Relaxed structures: I-42d CuAlS2(110) on Fm-3m BaF2(110)

2 cells of CuAlS2(110) on 3 of BaF2(110), with [1-10] along [1-1-2]; the film is strained by +2.1% and +1.0% in the plane and −1.3% along its normal. The learned potential PET-MAD placed the film on the substrate, for up to three pairs of terminations. DFT then relaxed up to 6 Å on each side of the interface, with the rest of the substrate held and the rest of the film rigid, and the same atoms of each slab alone.

The interface (20 Al, 27 Ba, 20 Cu, 54 F and 40 S atoms), relaxed in r2SCAN+rVV10:
161
Lattice="4.3524 6.1552 0 -8.7048 6.1552 0 0 0 50.4" pbc="T T F"
F -6.527 4.73 6.639
F -2.175 4.73 6.639
F 2.177 4.73 6.639
F -6.528 7.579 6.649
F -2.176 7.579 6.649
F 2.176 7.579 6.649
Ba -0.001 0 6.727
Ba -4.354 6.155 6.727
Ba -0.001 6.155 6.727
Ba -2.179 3.079 8.704
Ba 2.174 3.079 8.704
Ba -2.179 9.234 8.704
F 0 1.529 8.784
F -4.354 4.629 8.783
F -0.001 4.629 8.783
F -4.352 7.684 8.784
F 0 7.684 8.784
F -4.354 10.784 8.783
F -2.177 1.545 10.946
F -2.175 4.61 10.946
F 2.177 4.61 10.946
F -6.53 7.7 10.946
F -2.177 7.7 10.946
F -2.176 10.765 10.946
Ba -0.002 0 10.978
Ba -4.354 6.156 10.978
Ba -0.002 6.156 10.978
F 0 1.539 13.144
Ba -2.176 3.078 13.144
Ba 2.176 3.078 13.144
F -4.352 4.616 13.144
F 0 4.616 13.144
F -4.352 7.694 13.144
F 0 7.694 13.144
Ba -2.176 9.233 13.144
F -4.352 10.772 13.144
Ba 0 0 15.32
F -2.176 1.539 15.32
F -6.529 4.616 15.32
F -2.176 4.616 15.32
F 2.176 4.616 15.32
Ba -4.352 6.155 15.32
Ba 0 6.155 15.32
F -6.529 7.694 15.32
F -2.176 7.694 15.32
F 0 1.539 17.496
Ba -2.176 3.078 17.496
Ba 2.176 3.078 17.496
F -4.352 4.616 17.496
F 0 4.616 17.496
F -4.352 7.694 17.496
F 0 7.694 17.496
Ba -2.176 9.233 17.496
F -4.352 10.772 17.496
F -6.557 4.655 19.64
Ba -0.002 0.037 19.698
F -2.165 1.555 19.679
F -2.162 4.607 19.711
F 2.225 4.625 19.663
Ba -4.338 6.146 19.695
Ba 0.022 6.159 19.715
F -6.519 7.719 19.683
F -2.159 7.699 19.661
F 0.048 1.607 21.832
F -4.308 7.769 21.752
F -0.012 7.804 21.806
Ba -6.489 9.238 21.814
Ba -2.178 9.254 21.776
Ba -2.137 3.099 21.916
F 0.218 4.705 21.939
F -4.542 4.727 21.962
F -4.328 10.852 22.08
F -2.154 5.132 23.345
F 2.236 7.297 23.707
F -6.441 7.494 23.663
F -2.236 7.949 23.92
Ba -8.568 6.322 24.136
Ba -4.213 6.353 24.062
Ba -0.148 6.418 24.074
F 0.428 4.198 25.37
F -6.082 4.614 25.395
S -5.369 10.74 26.546
S -3.18 4.625 26.58
Al 1.254 3.864 26.841
Al -5.298 4.005 26.824
S -7.541 7.746 26.878
S -1.015 7.863 26.851
Cu 3.553 6.608 27.425
Cu -2.916 6.675 27.373
Cu -2.126 4.111 28.546
Cu -4.326 10.254 28.542
S -6.444 4.761 28.63
S 0.104 4.788 28.576
Al 0.103 7.068 28.648
S -2.121 1.733 28.691
Al -6.423 7.022 28.693
S -4.303 7.873 28.685
Al -0.984 0.934 30.499
S 1.165 1.687 30.491
Cu -5.321 3.98 30.494
Cu 1.191 4.005 30.469
S -3.159 4.806 30.503
S 3.365 4.811 30.502
Al -3.16 7.085 30.496
S -1.008 7.822 30.481
S -2.07 1.731 32.314
Al -2.072 4.005 32.336
Cu -6.415 7.073 32.334
Cu 0.113 7.073 32.334
S -4.246 7.886 32.314
Al -4.248 10.16 32.336
S -6.456 4.757 32.359
S 0.073 4.757 32.359
Cu -0.974 0.921 34.174
S 1.196 1.73 34.2
Al -5.336 4.004 34.178
Al 1.193 4.004 34.178
S -3.191 4.759 34.156
S 3.337 4.759 34.156
Cu -3.151 7.077 34.174
S -0.98 7.886 34.2
S -2.103 1.68 36.042
Cu -2.063 3.996 36.018
S -6.422 4.808 35.997
S 0.106 4.808 35.997
Al -6.424 7.082 36.019
Al 0.105 7.082 36.019
S -4.279 7.835 36.042
Cu -4.239 10.151 36.018
S 1.161 1.682 37.839
S -1.015 7.837 37.839
Al -0.983 0.927 37.861
Cu -5.327 3.999 37.858
Cu 1.202 3.999 37.858
S -3.156 4.808 37.884
S 3.372 4.808 37.884
Al -3.159 7.082 37.861
S -2.097 1.751 39.67
Al -2.076 4.034 39.714
S -6.448 4.755 39.702
S 0.081 4.755 39.702
S -4.273 7.906 39.67
Al -4.253 10.189 39.714
Cu -6.429 7.063 39.778
Cu 0.1 7.063 39.778
Al -5.347 3.958 41.548
Al 1.182 3.958 41.548
S -3.235 4.819 41.494
S 3.294 4.819 41.494
S 1.071 1.695 41.58
S -1.106 7.851 41.58
Cu -1.293 1.01 41.709
Cu -3.469 7.166 41.709
Cu -1.804 3.729 42.829
Al -5.977 6.924 42.766
Al 0.551 6.924 42.766
Cu -3.98 9.884 42.829
S -6.388 4.807 43.334
S 0.141 4.807 43.334
S -2.111 1.721 43.696
S -4.287 7.877 43.696

The strained slab of I-42d CuAlS2(110) alone (20 Al, 20 Cu and 40 S atoms), relaxed in r2SCAN+rVV10:
80
Lattice="4.3524 6.1552 0 -8.7048 6.1552 0 0 0 30.24" pbc="T T F"
S -3.133 4.819 6.515
S 3.396 4.819 6.515
S -7.435 7.91 6.853
S -0.907 7.91 6.853
Cu -0.687 0.689 7.352
Al -4.856 3.881 7.414
Al 1.672 3.881 7.414
Cu -2.863 6.844 7.352
Cu -2.294 4.109 8.499
Cu -4.47 10.264 8.499
S -6.496 4.807 8.629
S 0.032 4.807 8.629
S -2.103 1.762 8.719
Al -6.4 7.075 8.652
Al 0.128 7.075 8.652
S -4.279 7.918 8.719
Al -0.948 0.98 10.508
Cu -5.313 4.019 10.452
Cu 1.216 4.019 10.452
S -3.137 4.854 10.542
S 3.392 4.854 10.542
Al -3.124 7.135 10.508
S -7.495 7.856 10.504
S -0.967 7.857 10.504
S -2.028 1.76 12.334
S -4.204 7.916 12.334
Al -2.03 4.034 12.356
S -6.414 4.787 12.38
S 0.115 4.787 12.38
Cu -6.374 7.103 12.355
Cu 0.155 7.103 12.355
Al -4.206 10.19 12.356
Cu -0.933 0.951 14.195
S 1.238 1.76 14.221
Al -5.294 4.034 14.199
Al 1.235 4.034 14.199
S -3.15 4.789 14.176
S 3.379 4.789 14.176
Cu -3.109 7.106 14.195
S -0.938 7.915 14.221
Cu -2.021 4.025 16.038
S -6.38 4.838 16.017
S 0.148 4.838 16.017
Al -6.382 7.112 16.039
Al 0.146 7.112 16.039
Cu -4.197 10.181 16.038
S -2.061 1.709 16.063
S -4.238 7.865 16.063
Al -0.942 0.956 17.882
S 1.203 1.711 17.859
Cu -5.285 4.029 17.878
Cu 1.244 4.029 17.878
S -3.115 4.838 17.904
S 3.414 4.838 17.904
Al -3.118 7.112 17.882
S -0.973 7.867 17.859
S -2.055 1.781 19.691
Al -2.035 4.063 19.735
S -6.406 4.785 19.722
S 0.122 4.785 19.722
S -4.231 7.936 19.691
Al -4.211 10.218 19.735
Cu -6.387 7.093 19.798
Cu 0.142 7.093 19.798
S -3.193 4.848 21.514
S 3.335 4.848 21.514
S 1.112 1.725 21.601
Al -5.305 3.988 21.568
Al 1.223 3.988 21.568
S -1.064 7.88 21.601
Cu -1.251 1.04 21.729
Cu -3.427 7.195 21.729
Cu -1.762 3.759 22.849
Al -5.935 6.954 22.786
Al 0.593 6.954 22.786
Cu -3.939 9.914 22.849
S -6.346 4.837 23.355
S 0.183 4.837 23.355
S -2.069 1.751 23.717
S -4.245 7.906 23.717
